Relaxed structures from a DFT study of an SnS-type monolayer of SnS; at +4% biaxial strain

They can include metastable forms, forms that only their symmetry keeps from distorting, and reference structures, such as a clean host or a free molecule. Many lattices were held, and may come from another functional.

A free-standing sheet (2 S and 2 Sn atoms), relaxed in r2SCAN+rVV10:
4
Lattice="4.5093 0 0 0 4.1233 0 0 0 17" pbc="T T F"
Sn 2.46 2.062 7.155
S 0.205 0 7.338
S 2.46 2.062 9.662
Sn 0.205 0 9.845

A free-standing sheet (2 S and 2 Sn atoms), relaxed in r2SCAN+rVV10:
4
Lattice="4.5093 0 0 0 4.1233 0 0 0 17" pbc="T T F"
Sn 2.735 2.062 7.048
S 4.438 0 7.41
S 2.183 2.062 9.549
Sn 0.482 0 9.911

A free-standing sheet (2 S and 2 Sn atoms), relaxed in r2SCAN+rVV10:
4
Lattice="4.5093 0 0 0 4.1233 0 0 0 17" pbc="T T F"
Sn 2.031 2.062 7.05
S 0.287 0 7.412
S 2.378 2.062 9.588
Sn 0.634 0 9.95

A free-standing sheet (2 S and 2 Sn atoms), relaxed in r2SCAN+rVV10:
4
Lattice="4.5093 0 0 0 4.1233 0 0 0 17" pbc="T T F"
Sn 2.46 2.271 7.116
S 0.205 3.914 7.389
S 2.46 1.853 9.611
Sn 0.205 0.209 9.884

A free-standing sheet (2 S and 2 Sn atoms), relaxed in r2SCAN+rVV10 while held at one point of the path of reversal:
4
Lattice="4.5093 0 0 0 4.1233 0 0 0 17" pbc="T T F"
Sn 2.029 2.061 7.028
S 0.286 0 7.391
S 2.378 2.062 9.567
Sn 0.635 4.123 9.93

A free-standing sheet (2 S and 2 Sn atoms), relaxed in r2SCAN:
4
Lattice="4.6642 0 0 0 4.1043 0 0 0 17" pbc="T T F"
Sn 2.544 2.052 7.177
S 0.212 0 7.329
S 2.544 2.052 9.671
Sn 0.212 0 9.823

A free-standing sheet (2 S and 2 Sn atoms), relaxed in r2SCAN:
4
Lattice="4.6642 0 0 0 4.1043 0 0 0 17" pbc="T T F"
Sn 2.864 2.053 7.05
S 4.555 0 7.421
S 2.224 2.053 9.537
Sn 0.534 4.104 9.908

A free-standing sheet (2 S and 2 Sn atoms), relaxed in r2SCAN:
4
Lattice="4.6642 0 0 0 4.1043 0 0 0 17" pbc="T T F"
Sn 2.046 2.052 7.043
S 0.325 0 7.415
S 2.431 2.052 9.585
Sn 0.71 0 9.957

A free-standing sheet (2 S and 2 Sn atoms), relaxed in r2SCAN:
4
Lattice="4.6642 0 0 0 4.1043 0 0 0 17" pbc="T T F"
Sn 2.544 2.286 7.141
S 0.212 3.87 7.386
S 2.544 1.818 9.614
Sn 0.212 0.234 9.859

A free-standing sheet (2 S and 2 Sn atoms), relaxed in r2SCAN while held at one point of the path of reversal:
4
Lattice="4.6642 0 0 0 4.1043 0 0 0 17" pbc="T T F"
Sn 2.046 2.052 7.022
S 0.325 0 7.394
S 2.431 2.053 9.564
Sn 0.71 4.104 9.937

A free-standing sheet (2 S and 2 Sn atoms), relaxed in PBEsol:
4
Lattice="4.2515 0 0 0 4.2065 0 0 0 17" pbc="T T F"
Sn 2.319 2.103 7.171
S 0.193 0 7.298
S 2.319 2.103 9.702
Sn 0.193 0 9.829

A free-standing sheet (2 S and 2 Sn atoms), relaxed in PBEsol:
4
Lattice="4.2515 0 0 0 4.2065 0 0 0 17" pbc="T T F"
Sn 2.489 2.101 7.114
S 0.023 0.001 7.316
S 2.149 2.104 9.643
Sn 0.364 0 9.844

A free-standing sheet (2 S and 2 Sn atoms), relaxed in PBEsol:
4
Lattice="4.2515 0 0 0 4.2065 0 0 0 17" pbc="T T F"
Sn 2.158 2.103 7.154
S 0.236 0 7.308
S 2.276 2.103 9.692
Sn 0.354 0 9.846

A free-standing sheet (2 S and 2 Sn atoms), relaxed in PBEsol:
4
Lattice="4.2515 0 0 0 4.2065 0 0 0 17" pbc="T T F"
Sn 2.319 2.263 7.141
S 0.193 4.047 7.331
S 2.319 1.943 9.669
Sn 0.193 0.16 9.859

A free-standing sheet (2 S and 2 Sn atoms), relaxed in PBEsol while held at one point of the path of reversal:
4
Lattice="4.2515 0 0 0 4.2065 0 0 0 17" pbc="T T F"
Sn 2.32 2.264 7.12
S 0.193 4.046 7.311
S 2.319 1.943 9.647
Sn 0.193 0.16 9.839

A free-standing sheet (2 S and 2 Sn atoms), relaxed in LDA:
4
Lattice="4.189 0 0 0 4.1613 0 0 0 17" pbc="T T F"
Sn 2.439 2.077 7.112
S 0.036 0.002 7.327
S 2.131 2.082 9.631
Sn 0.344 0 9.846

A free-standing sheet (2 S and 2 Sn atoms), relaxed in LDA:
4
Lattice="4.189 0 0 0 4.1613 0 0 0 17" pbc="T T F"
Sn 2.245 2.081 7.162
S 0.2 0 7.316
S 2.276 2.081 9.684
Sn 0.231 0 9.838

A free-standing sheet (2 S and 2 Sn atoms), relaxed in LDA:
4
Lattice="4.189 0 0 0 4.1613 0 0 0 17" pbc="T T F"
Sn 2.285 2.228 7.136
S 0.19 4.014 7.344
S 2.285 1.934 9.656
Sn 0.19 0.147 9.864

A free-standing sheet (2 S and 2 Sn atoms), relaxed in LDA while held at one point of the path of reversal:
4
Lattice="4.189 0 0 0 4.1613 0 0 0 17" pbc="T T F"
Sn 2.286 2.227 7.115
S 0.19 4.014 7.324
S 2.285 1.934 9.634
Sn 0.189 0.149 9.843
